Relaxed structures from a DFT study of these cases:
- a Si vacancy with added 3 H near the interface of SiO2 on Si(001) (model 3)
- a Si vacancy near the interface of SiO2 on Si(001) (model 3)

They can include metastable forms and reference structures, such as a clean host or a free molecule. Learned potentials proposed many of the starting structures, and made any amorphous part.

A periodic cell (H9O69Si132, charge +1), relaxed in r2SCAN:
210
Lattice="10.8886 0 0 0 10.8886 0 0.5359 0.1607 30.0152" pbc="T T T"
O 2.82 8.189 0.14
O 8.331 2.704 0.233
Si 4.401 4.111 0.624
Si 1.662 7.101 0.585
Si 3.94 9.313 0.604
Si 1.29 1.282 0.7
Si 7.458 7.374 0.745
Si 9.143 9.095 0.723
Si 7.257 1.564 0.754
Si 9.446 3.774 0.811
Si 2.821 5.412 1.834
Si 2.84 0.032 1.948
Si 8.333 5.518 1.943
Si 0.096 8.207 1.948
Si 5.585 8.206 1.92
Si 5.685 2.772 2.04
Si 8.307 10.842 2.076
Si 0.058 2.622 2.159
Si 4.23 6.761 3.24
Si 4.239 1.381 3.305
Si 1.499 4.086 3.306
Si 1.466 9.563 3.323
Si 7 4.163 3.377
Si 9.723 6.784 3.354
Si 6.85 9.56 3.386
Si 9.645 1.261 3.493
Si 2.86 8.149 4.613
Si 5.54 0.034 4.741
Si 2.867 2.731 4.668
Si 8.307 2.731 4.733
Si 0.171 5.429 4.717
Si 5.569 5.465 4.695
Si 8.288 8.161 4.665
Si 0.156 10.84 4.792
Si 4.223 4.087 6.044
Si 1.528 6.81 6.043
Si 4.182 9.512 6.039
Si 1.519 1.365 6.067
Si 6.928 1.386 6.078
Si 9.697 4.066 6.079
Si 6.941 6.815 6.056
Si 9.643 9.485 6.083
Si 0.155 2.695 7.442
Si 5.574 2.74 7.42
Si 2.875 5.447 7.412
Si 8.312 5.435 7.4
Si 0.141 8.138 7.415
Si 5.558 8.171 7.406
Si 2.843 10.869 7.422
Si 8.297 10.891 7.413
Si 9.669 1.332 8.799
Si 4.215 1.367 8.752
Si 1.524 4.075 8.772
Si 6.954 4.083 8.773
Si 4.216 6.81 8.795
Si 9.681 6.772 8.768
Si 1.48 9.51 8.79
Si 6.928 9.531 8.758
Si 2.866 2.688 10.14
Si 8.316 2.726 10.135
Si 11.054 5.415 10.122
Si 5.613 5.456 10.126
Si 8.298 8.151 10.076
Si 5.527 10.88 10.102
Si 2.836 8.159 10.166
Si 11.017 10.85 10.171
Si 1.515 1.333 11.513
Si 6.946 1.326 11.464
Si 4.231 4.13 11.498
Si 9.712 4.069 11.488
Si 1.5 6.751 11.524
Si 6.959 6.835 11.48
Si 9.628 9.456 11.486
Si 4.191 9.559 11.513
Si 5.32 2.457 12.668
Si 8.318 5.437 12.788
Si 10.917 8.022 12.848
Si 5.583 8.209 12.815
Si 8.219 10.79 12.814
Si 11.06 2.696 12.851
Si 2.904 5.442 12.927
Si 2.818 10.864 12.932
H 7.343 4.464 13.365
Si 9.616 1.271 14.046
Si 1.386 9.384 14.147
Si 1.55 4.034 14.24
Si 4.259 6.924 14.227
Si 9.591 6.7 14.342
Si 6.888 9.496 14.274
Si 4.198 1.354 14.405
H 7.462 3.411 15.054
H 6.704 5.152 15.172
Si 10.871 10.73 15.402
Si 8.472 2.501 15.638
Si 11.072 5.351 15.613
Si 2.776 8.16 15.554
Si 3.069 2.977 15.744
Si 8.256 8.16 15.662
Si 5.594 10.869 15.707
Si 5.682 5.984 15.838
O 1.063 0.875 16.077
Si 10.145 3.603 16.849
Si 4.22 4.621 16.91
Si 1.766 6.522 16.929
Si 3.966 9.637 16.902
Si 9.414 9.709 16.936
Si 7.288 1.066 17.019
O 2.395 2.551 17.229
Si 0.87 1.971 17.258
Si 6.904 7.266 17.387
O 2.957 5.529 17.455
O 8.309 10.775 17.532
H 3.058 10.605 17.576
O 5.009 3.934 18.149
H 9.724 3.977 18.212
O 10.039 8.949 18.236
O 6.781 1.97 18.277
O 1.083 7.152 18.259
Si 5.35 8.635 18.457
O 0.36 1.162 18.56
Si 6.318 3.386 18.917
O 7.532 4.473 18.891
O 9.553 6.412 18.964
Si 10.625 7.639 18.999
Si 7.972 6.028 19.17
O 5.904 9.939 19.287
O 4.744 7.587 19.572
Si 10.947 1.217 20.152
O 5.864 3.124 20.426
O 9.352 1.173 20.5
O 11.024 8.105 20.491
O 0.698 2.599 20.66
O 7.724 6.313 20.755
Si 5.629 10.454 20.806
O 0.711 10.753 20.773
O 4.629 0.824 20.87
O 3.271 3.029 21.019
Si 4.557 7.697 21.188
Si 4.713 2.386 21.289
O 1.575 4.987 21.422
Si 10.929 9.426 21.429
O 7.042 10.933 21.394
O 3.032 7.288 21.525
Si 8.607 0.272 21.642
Si 1.784 3.367 21.573
O 4.94 9.221 21.61
O 9.35 9.72 21.668
O 5.516 6.684 21.99
Si 7.01 6.117 22.205
Si 2.33 6.081 22.348
O 7 4.562 22.669
O 5.196 2.569 22.821
O 0.786 9.157 22.825
O 8.766 1.002 23.065
O 1.525 2.824 23.068
O 3.484 5.248 23.121
O 7.708 6.985 23.379
O 1.355 6.688 23.475
Si 6.216 3.523 23.647
H 1.974 3.229 23.818
Si 0.669 8.053 23.996
O 10.024 7.725 24.282
Si 8.098 1.212 24.516
O 7.213 2.569 24.483
O 5.36 4.405 24.701
Si 3.922 5.129 24.664
Si 8.581 7.214 24.722
O 7.194 10.795 24.901
O 2.756 4.194 25.307
O 4.017 6.587 25.342
O 1.352 8.608 25.332
O 8.702 5.801 25.523
O 9.319 1.416 25.554
O 7.963 8.363 25.689
O 5.444 8.826 25.711
H 2.83 10.601 25.844
Si 6.888 9.555 25.912
O 0.756 2.686 26.157
Si 4.545 7.669 26.427
Si 2.158 9.449 26.451
Si 2.036 3.562 26.607
Si 10.159 2.232 26.657
O 9.357 3.605 26.997
Si 8.963 5.182 26.996
O 3.268 8.423 27.08
O 3.113 2.611 27.341
O 5.282 4.153 27.426
O 6.934 10.188 27.41
O 5.409 6.835 27.529
O 1.635 4.788 27.573
O 1.126 9.986 27.58
O 5.376 1.448 27.733
O 10.178 6.029 27.69
O 7.603 5.35 27.847
O 10.364 1.204 27.902
Si 4.565 2.815 28.013
Si 6.018 5.445 28.099
Si 6.155 0.23 28.476
Si 0.581 5.529 28.539
Si 11.025 10.771 28.584
O 9.914 9.732 29.164
O 1.377 6.729 29.276
H 7.706 7.297 29.328
O 5.101 10.186 29.285
O 7.215 0.92 29.477
O 4.414 3.101 29.605
O 10.926 4.446 29.603
H 2.338 2.357 29.694
O 5.755 5.362 29.707
O 0.925 0.322 29.926

A periodic cell (H9O69Si132, charge +1), relaxed in r2SCAN:
210
Lattice="10.8886 0 0 0 10.8886 0 0.5359 0.1607 30.0152" pbc="T T T"
O 2.822 8.179 0.141
O 8.333 2.694 0.232
Si 4.398 4.103 0.621
Si 1.664 7.091 0.587
Si 3.94 9.303 0.608
Si 1.291 1.269 0.7
Si 7.458 7.362 0.743
Si 9.141 9.086 0.721
Si 7.256 1.556 0.751
Si 9.45 3.763 0.809
Si 2.822 5.402 1.836
Si 8.336 5.506 1.942
Si 0.095 8.198 1.947
Si 5.587 8.194 1.921
Si 2.84 0.021 1.952
Si 5.682 2.76 2.034
Si 8.305 10.832 2.075
Si 0.06 2.61 2.159
Si 4.233 6.749 3.24
Si 4.24 1.37 3.306
Si 1.5 4.074 3.308
Si 1.465 9.552 3.322
Si 6.999 4.147 3.369
Si 9.726 6.775 3.353
Si 6.851 9.548 3.388
Si 9.644 1.25 3.49
Si 2.862 8.137 4.612
Si 2.869 2.72 4.672
Si 8.305 2.721 4.731
Si 0.172 5.418 4.718
Si 5.574 5.449 4.692
Si 8.29 8.149 4.669
Si 5.542 10.911 4.744
Si 0.155 10.829 4.792
Si 4.231 4.074 6.045
Si 1.534 6.798 6.042
Si 4.184 9.496 6.039
Si 1.516 1.353 6.067
Si 6.931 1.372 6.082
Si 9.692 4.053 6.074
Si 6.943 6.796 6.054
Si 9.644 9.476 6.085
Si 0.15 2.693 7.439
Si 5.58 2.726 7.429
Si 2.885 5.437 7.413
Si 8.312 5.418 7.406
Si 0.145 8.128 7.413
Si 5.566 8.15 7.404
Si 2.849 10.861 7.42
Si 8.297 10.876 7.425
Si 4.217 1.348 8.753
Si 9.662 1.336 8.802
Si 1.533 4.058 8.76
Si 6.956 4.072 8.788
Si 4.23 6.793 8.803
Si 9.684 6.763 8.765
Si 1.484 9.502 8.784
Si 6.919 9.51 8.762
Si 2.887 2.706 10.131
Si 0.185 5.412 10.107
Si 8.291 8.123 10.085
Si 5.549 10.873 10.11
Si 8.302 2.708 10.167
Si 5.605 5.425 10.16
Si 2.851 8.157 10.162
Si 11.02 10.853 10.159
Si 1.541 1.325 11.479
Si 6.887 1.329 11.48
Si 4.249 4.057 11.515
Si 9.728 4.077 11.473
Si 1.523 6.744 11.515
Si 6.968 6.793 11.507
Si 9.633 9.451 11.463
Si 4.2 9.552 11.513
Si 0.233 2.723 12.81
Si 8.418 5.471 12.834
Si 10.955 8.053 12.826
Si 5.596 8.197 12.819
Si 8.206 10.778 12.778
Si 5.481 2.594 12.888
Si 2.934 5.428 12.9
Si 2.825 10.875 12.936
H 7.613 4.522 13.637
H 6.322 3.379 13.833
Si 9.614 1.321 13.924
Si 1.386 9.428 14.119
Si 1.582 4.046 14.241
Si 4.27 6.902 14.22
Si 9.653 6.776 14.335
Si 6.891 9.504 14.272
Si 4.152 1.343 14.366
H 6.684 5.009 15.288
Si 10.821 10.766 15.412
Si 2.774 8.175 15.548
Si 11.102 5.388 15.585
Si 8.629 2.397 15.656
Si 8.254 8.171 15.664
Si 5.551 10.874 15.671
Si 3.082 2.965 15.755
Si 5.677 5.945 15.867
O 1.03 0.894 16.069
Si 10.148 3.668 16.834
Si 4.185 4.634 16.949
Si 1.756 6.549 16.93
Si 3.963 9.64 16.909
Si 9.358 9.737 16.948
Si 7.209 1.073 16.982
O 2.375 2.558 17.243
Si 0.855 1.985 17.257
Si 6.899 7.265 17.378
O 2.923 5.547 17.484
O 8.248 10.809 17.528
H 3.047 10.61 17.573
O 6.742 2.032 18.203
O 4.958 3.982 18.22
H 9.678 3.987 18.193
O 1.054 7.208 18.235
O 9.999 8.995 18.253
O 11.19 1.193 18.546
Si 5.347 8.636 18.459
Si 6.294 3.416 18.921
O 7.516 4.493 18.895
O 9.541 6.436 18.957
Si 10.6 7.674 18.992
Si 7.96 6.049 19.172
O 5.9 9.943 19.29
O 4.757 7.584 19.577
Si 10.928 1.24 20.149
O 5.887 3.09 20.43
O 9.338 1.204 20.514
O 11.011 8.125 20.485
O 0.706 2.614 20.637
O 7.721 6.325 20.759
Si 5.622 10.456 20.809
O 0.697 10.771 20.754
O 4.612 0.818 20.878
O 3.281 3.041 21.008
Si 4.562 7.696 21.192
Si 4.714 2.381 21.29
O 1.576 4.995 21.408
Si 10.919 9.447 21.422
O 7.032 10.95 21.393
O 3.033 7.294 21.52
Si 8.595 0.291 21.649
Si 1.791 3.378 21.558
O 4.944 9.219 21.615
O 9.34 9.741 21.661
O 5.515 6.682 22.001
Si 7.011 6.119 22.212
Si 2.323 6.091 22.34
O 6.998 4.561 22.668
O 5.19 2.571 22.823
O 0.779 9.179 22.815
O 1.525 2.825 23.048
O 8.754 1.01 23.076
O 3.47 5.256 23.12
O 7.717 6.984 23.38
O 1.339 6.704 23.454
Si 6.21 3.527 23.649
H 1.969 3.224 23.804
Si 0.667 8.072 23.987
O 10.023 7.751 24.288
Si 8.084 1.214 24.527
O 7.2 2.572 24.492
O 5.352 4.415 24.694
Si 3.909 5.131 24.663
Si 8.586 7.22 24.726
O 7.18 10.794 24.903
O 2.748 4.185 25.298
O 3.998 6.585 25.345
O 1.37 8.623 25.311
O 8.718 5.807 25.522
O 9.304 1.414 25.565
O 7.955 8.363 25.69
O 5.435 8.819 25.708
Si 6.877 9.552 25.913
H 2.838 10.613 25.86
O 0.75 2.678 26.15
Si 4.535 7.666 26.429
Si 2.159 9.456 26.451
Si 2.028 3.556 26.601
Si 10.154 2.23 26.662
O 9.358 3.607 26.997
Si 8.964 5.184 26.997
O 3.261 8.425 27.083
O 3.107 2.606 27.334
O 5.276 4.146 27.42
O 6.924 10.182 27.41
O 5.398 6.829 27.527
O 1.626 4.785 27.56
O 1.111 9.982 27.569
O 5.368 1.441 27.732
O 10.173 6.029 27.702
O 7.595 5.35 27.833
O 10.363 1.204 27.906
Si 4.558 2.81 28.009
Si 6.011 5.438 28.094
Si 6.148 0.225 28.477
Si 0.58 5.522 28.541
Si 11.021 10.766 28.583
O 9.908 9.728 29.162
O 1.382 6.717 29.276
H 7.705 7.286 29.326
O 5.098 10.182 29.289
O 7.215 0.917 29.469
O 4.404 3.098 29.599
O 10.93 4.431 29.598
H 2.338 2.344 29.692
O 5.754 5.352 29.702
O 0.929 0.309 29.923

A periodic cell (H9O69Si132, charge +1), relaxed in r2SCAN:
210
Lattice="10.8886 0 0 0 10.8886 0 0.5359 0.1607 30.0152" pbc="T T T"
O 8.336 2.661 0.246
O 2.826 8.145 0.155
Si 4.399 4.083 0.633
Si 1.667 7.059 0.605
Si 3.943 9.27 0.624
Si 1.296 1.229 0.722
Si 9.142 9.057 0.733
Si 7.254 1.527 0.765
Si 9.456 3.728 0.822
Si 7.464 7.323 0.766
Si 2.822 5.369 1.856
Si 5.587 8.154 1.937
Si 5.679 2.727 2.046
Si 8.339 5.463 1.968
Si 0.094 8.161 1.962
Si 2.839 10.865 1.977
Si 8.298 10.796 2.087
Si 0.058 2.569 2.175
Si 4.242 1.33 3.325
Si 1.501 4.032 3.325
Si 4.233 6.707 3.263
Si 1.465 9.505 3.349
Si 6.998 4.093 3.398
Si 9.73 6.734 3.375
Si 6.852 9.506 3.405
Si 9.641 1.205 3.507
Si 2.859 8.087 4.64
Si 2.866 2.675 4.69
Si 0.173 5.371 4.74
Si 5.568 5.397 4.712
Si 8.288 8.103 4.687
Si 8.304 2.659 4.764
Si 0.147 10.782 4.811
Si 5.541 10.864 4.762
Si 1.509 1.307 6.08
Si 6.932 1.3 6.121
Si 4.223 4.025 6.075
Si 9.693 4.004 6.097
Si 1.532 6.744 6.077
Si 6.942 6.74 6.067
Si 4.186 9.448 6.061
Si 9.642 9.423 6.11
Si 5.58 2.673 7.445
Si 8.309 5.367 7.424
Si 0.134 8.072 7.442
Si 5.563 8.083 7.418
Si 2.838 10.812 7.426
Si 0.149 2.64 7.463
Si 2.876 5.381 7.458
Si 8.291 10.789 7.477
Si 4.21 1.295 8.754
Si 9.656 1.284 8.823
Si 1.514 4.004 8.813
Si 6.956 4.02 8.806
Si 4.232 6.744 8.837
Si 9.673 6.701 8.803
Si 6.924 9.379 8.818
Si 1.48 9.452 8.796
Si 5.529 10.782 10.072
Si 2.895 2.647 10.157
Si 8.302 2.664 10.185
Si 5.62 5.373 10.187
Si 11.04 5.362 10.165
Si 8.281 7.975 10.201
Si 2.836 8.106 10.179
Si 11.013 10.794 10.165
Si 6.88 1.224 11.411
Si 1.539 1.267 11.479
Si 4.254 4.037 11.54
Si 1.508 6.7 11.545
Si 9.634 9.388 11.479
Si 4.206 9.491 11.512
Si 9.706 4.011 11.56
Si 6.978 6.578 11.69
Si 8.222 10.762 12.746
Si 5.465 2.466 12.804
Si 0.25 2.663 12.817
Si 5.606 8.136 12.814
Si 2.932 5.404 12.934
Si 10.94 8.006 12.856
Si 2.823 10.831 12.914
Si 8.395 5.157 13.169
H 6.503 3.094 13.807
Si 9.544 1.37 13.932
Si 1.353 9.442 14.128
Si 4.229 6.939 14.23
Si 6.879 9.502 14.219
Si 4.1 1.355 14.345
Si 1.562 4.034 14.265
Si 9.613 6.765 14.404
Si 8.027 2.972 14.807
H 6.574 5.046 15.313
Si 10.825 10.856 15.329
Si 2.795 8.261 15.537
Si 11.149 5.462 15.601
Si 5.542 10.906 15.578
Si 8.234 8.257 15.681
Si 3.091 3.011 15.794
Si 5.613 6.028 15.889
O 0.997 1.01 16.019
H 9.026 3.345 16.293
Si 7.171 1.39 16.619
Si 1.754 6.684 16.911
Si 3.977 9.735 16.906
Si 9.337 9.94 16.851
Si 10.328 3.827 17.006
Si 4.129 4.743 17.012
O 8.342 0.355 17.145
Si 0.879 2.013 17.281
O 2.42 2.542 17.279
Si 6.867 7.349 17.366
O 2.856 5.646 17.548
H 3.052 10.725 17.521
O 6.762 2.299 17.892
O 0.957 7.455 18.096
O 9.847 9.231 18.25
O 4.926 4.159 18.303
H 9.863 4.189 18.355
O 11.216 1.168 18.539
Si 5.343 8.719 18.46
Si 6.315 3.536 18.839
O 7.538 4.611 18.872
O 9.501 6.627 18.902
Si 10.527 7.893 18.914
Si 7.947 6.173 19.161
O 5.962 9.99 19.296
O 4.735 7.668 19.572
Si 10.964 1.297 20.143
O 5.984 3.014 20.315
O 11.015 8.267 20.402
O 9.377 1.284 20.527
O 0.771 2.686 20.55
O 7.751 6.402 20.762
Si 5.66 10.501 20.812
O 0.735 10.865 20.814
O 4.616 0.837 20.859
O 3.36 3.116 20.907
Si 4.77 2.411 21.208
Si 4.58 7.75 21.194
O 7.057 0.146 21.394
O 1.634 5.045 21.358
Si 10.937 9.523 21.422
Si 1.869 3.429 21.478
O 3.054 7.359 21.547
O 5.003 9.259 21.628
Si 8.621 0.365 21.652
O 9.357 9.812 21.659
O 5.527 6.708 21.973
Si 7.028 6.163 22.205
Si 2.345 6.13 22.33
O 7.021 4.599 22.644
O 5.23 2.624 22.742
O 0.784 9.187 22.804
O 1.617 2.835 22.954
O 8.777 1.053 23.093
O 3.477 5.285 23.119
O 1.326 6.71 23.43
O 7.713 7.011 23.396
Si 6.226 3.557 23.615
H 2.041 3.223 23.727
Si 0.67 8.081 23.975
O 10.027 7.77 24.289
Si 8.075 1.231 24.533
O 7.192 2.59 24.474
O 5.357 4.424 24.669
Si 3.911 5.134 24.661
Si 8.592 7.239 24.738
O 7.17 10.807 24.898
O 2.756 4.174 25.287
O 1.39 8.623 25.294
O 3.995 6.58 25.36
O 8.732 5.826 25.535
O 9.277 1.42 25.592
O 7.964 8.384 25.699
O 5.438 8.811 25.71
Si 6.872 9.562 25.912
H 2.832 10.62 25.877
O 0.745 2.664 26.137
Si 4.535 7.663 26.439
Si 2.156 9.453 26.452
Si 2.021 3.548 26.587
Si 10.153 2.228 26.674
O 9.37 3.614 27.007
Si 8.963 5.187 27.009
O 3.262 8.427 27.088
O 3.094 2.605 27.338
O 5.264 4.137 27.422
O 6.912 10.186 27.41
O 1.601 4.776 27.541
O 5.391 6.823 27.541
O 1.091 9.96 27.562
O 5.347 1.426 27.748
O 10.161 6.028 27.738
O 7.583 5.338 27.827
O 10.37 1.197 27.916
Si 4.545 2.802 28.015
Si 6.002 5.427 28.101
Si 6.136 0.214 28.491
Si 0.575 5.499 28.553
Si 11.016 10.749 28.59
O 9.905 9.714 29.176
O 1.392 6.682 29.291
O 5.099 10.158 29.307
H 7.712 7.241 29.35
O 7.207 0.903 29.477
O 4.397 3.089 29.605
O 10.934 4.399 29.609
H 2.359 2.31 29.728
O 5.753 5.332 29.71
O 0.94 0.28 29.922

A periodic cell (H9O69Si132, charge +1), relaxed in r2SCAN:
210
Lattice="10.8886 0 0 0 10.8886 0 0.5359 0.1607 30.0152" pbc="T T T"
O 2.808 8.177 0.136
O 8.318 2.69 0.228
Si 4.386 4.095 0.615
Si 1.65 7.087 0.579
Si 3.929 9.3 0.6
Si 1.276 1.268 0.7
Si 7.244 1.549 0.746
Si 7.442 7.358 0.745
Si 9.128 9.081 0.716
Si 9.432 3.761 0.809
Si 2.806 5.396 1.828
Si 2.826 0.016 1.947
Si 8.315 5.501 1.947
Si 0.08 8.19 1.941
Si 5.569 8.191 1.92
Si 5.666 2.752 2.029
Si 8.29 10.826 2.07
Si 0.04 2.606 2.158
Si 4.211 6.744 3.238
Si 4.223 1.367 3.305
Si 1.482 4.072 3.303
Si 1.447 9.547 3.319
Si 6.971 4.138 3.374
Si 9.708 6.771 3.353
Si 6.834 9.546 3.384
Si 9.624 1.244 3.49
Si 2.84 8.132 4.61
Si 2.848 2.716 4.668
Si 8.282 2.712 4.73
Si 0.153 5.414 4.715
Si 5.544 5.445 4.695
Si 8.271 8.146 4.664
Si 5.523 10.906 4.741
Si 0.136 10.823 4.789
Si 1.509 6.795 6.046
Si 6.921 6.794 6.047
Si 4.162 9.494 6.035
Si 1.496 1.349 6.062
Si 6.909 1.365 6.087
Si 4.196 4.072 6.054
Si 9.668 4.05 6.067
Si 9.624 9.47 6.086
Si 5.551 2.724 7.425
Si 11.01 2.685 7.426
Si 2.845 5.437 7.429
Si 8.289 5.418 7.396
Si 5.544 8.147 7.395
Si 11.012 8.126 7.419
Si 2.826 10.857 7.415
Si 8.282 10.869 7.429
Si 4.187 1.35 8.749
Si 9.654 1.327 8.805
Si 1.475 4.045 8.77
Si 6.937 4.071 8.776
Si 4.208 6.798 8.8
Si 9.652 6.757 8.771
Si 1.466 9.498 8.788
Si 6.89 9.505 8.761
Si 2.839 2.698 10.123
Si 8.271 2.693 10.145
Si 5.576 5.414 10.138
Si 11.022 5.417 10.135
Si 8.29 8.142 10.09
Si 5.528 10.88 10.094
Si 2.832 8.158 10.163
Si 11.013 10.849 10.171
Si 1.518 1.328 11.506
Si 6.876 1.319 11.465
Si 9.678 4.011 11.525
Si 4.197 4.06 11.481
Si 1.5 6.739 11.52
Si 6.903 6.81 11.507
Si 9.613 9.468 11.492
Si 4.183 9.569 11.5
Si 8.53 5.652 12.716
Si 5.505 2.662 12.817
Si 10.949 8.052 12.823
Si 5.575 8.241 12.824
Si 8.215 10.832 12.805
Si 11.088 2.689 12.872
Si 2.92 5.431 12.899
Si 2.851 10.896 12.941
H 6.405 3.589 13.561
Si 9.621 1.291 14.06
Si 1.413 9.417 14.134
Si 1.589 4.032 14.244
Si 4.247 6.936 14.207
Si 4.239 1.375 14.348
Si 6.907 9.521 14.265
Si 9.67 6.757 14.417
H 6.767 5.271 14.953
H 7.677 3.61 15.101
Si 10.899 10.753 15.394
Si 2.795 8.192 15.542
Si 11.138 5.344 15.638
Si 8.557 2.573 15.676
Si 3.124 2.948 15.728
Si 5.736 5.993 15.748
Si 8.272 8.202 15.67
Si 5.616 10.906 15.689
O 1.097 0.894 16.064
Si 4.287 4.617 16.84
Si 10.24 3.608 16.914
Si 1.828 6.543 16.919
Si 4.005 9.657 16.887
Si 9.453 9.741 16.934
Si 7.314 1.103 16.997
O 2.482 2.523 17.232
Si 0.95 1.966 17.274
O 3.054 5.568 17.397
Si 6.927 7.241 17.357
O 8.357 10.827 17.508
H 3.096 10.605 17.587
O 5.077 3.973 18.1
O 10.083 8.964 18.224
O 6.803 1.973 18.276
H 9.831 3.989 18.277
O 1.129 7.149 18.255
Si 5.375 8.621 18.429
O 0.429 1.134 18.561
Si 6.356 3.402 18.897
O 7.592 4.466 18.879
O 9.585 6.432 18.95
Si 10.668 7.649 18.985
Si 8.01 6.027 19.155
O 5.952 9.917 19.258
O 4.762 7.583 19.548
Si 10.983 1.209 20.147
O 5.873 3.159 20.399
O 9.385 1.161 20.482
O 11.066 8.11 20.479
O 0.714 2.602 20.646
O 7.746 6.311 20.737
O 4.669 0.832 20.81
Si 5.66 10.452 20.767
O 0.745 10.755 20.792
O 3.286 3.019 20.995
Si 4.576 7.702 21.165
Si 4.735 2.389 21.253
O 1.601 4.987 21.402
Si 10.956 9.422 21.428
O 7.069 10.929 21.367
O 3.054 7.289 21.512
Si 8.632 0.262 21.622
Si 1.805 3.368 21.556
O 4.954 9.23 21.575
O 9.373 9.709 21.647
O 5.538 6.694 21.97
Si 7.027 6.117 22.188
Si 2.353 6.08 22.332
O 7.006 4.562 22.654
O 5.217 2.557 22.787
O 0.794 9.149 22.831
O 8.784 0.983 23.05
O 1.545 2.824 23.05
O 3.503 5.244 23.108
O 7.728 6.979 23.363
O 1.373 6.68 23.459
Si 6.226 3.513 23.624
H 1.988 3.231 23.803
Si 0.682 8.036 23.996
O 10.041 7.698 24.288
Si 8.105 1.198 24.497
O 7.226 2.557 24.455
O 5.362 4.379 24.686
Si 3.93 5.115 24.654
Si 8.589 7.202 24.716
O 7.196 10.785 24.886
O 2.756 4.188 25.295
O 4.028 6.569 25.337
O 1.367 8.586 25.331
O 9.32 1.401 25.542
O 8.692 5.788 25.519
O 7.971 8.358 25.675
O 5.45 8.809 25.697
Si 6.891 9.545 25.898
H 2.828 10.591 25.852
O 0.754 2.676 26.137
Si 4.554 7.655 26.42
Si 2.163 9.431 26.454
Si 10.161 2.217 26.644
Si 2.031 3.552 26.593
O 9.357 3.589 26.987
Si 8.958 5.164 26.99
O 3.28 8.41 27.078
O 3.107 2.598 27.325
O 5.275 4.139 27.417
O 6.926 10.177 27.397
O 5.417 6.822 27.523
O 1.624 4.77 27.566
O 1.124 9.958 27.582
O 5.365 1.432 27.726
O 10.171 6.014 27.683
O 7.6 5.325 27.845
O 10.371 1.187 27.886
Si 4.556 2.801 28.002
Si 6.015 5.427 28.094
Si 6.147 0.215 28.467
Si 0.572 5.513 28.534
Si 11.022 10.754 28.577
O 9.903 9.721 29.158
O 1.371 6.714 29.267
H 7.687 7.278 29.329
O 5.097 10.171 29.282
O 7.209 0.907 29.464
O 4.397 3.089 29.593
O 10.913 4.436 29.602
H 2.325 2.349 29.698
O 5.745 5.344 29.701
O 0.918 0.307 29.921
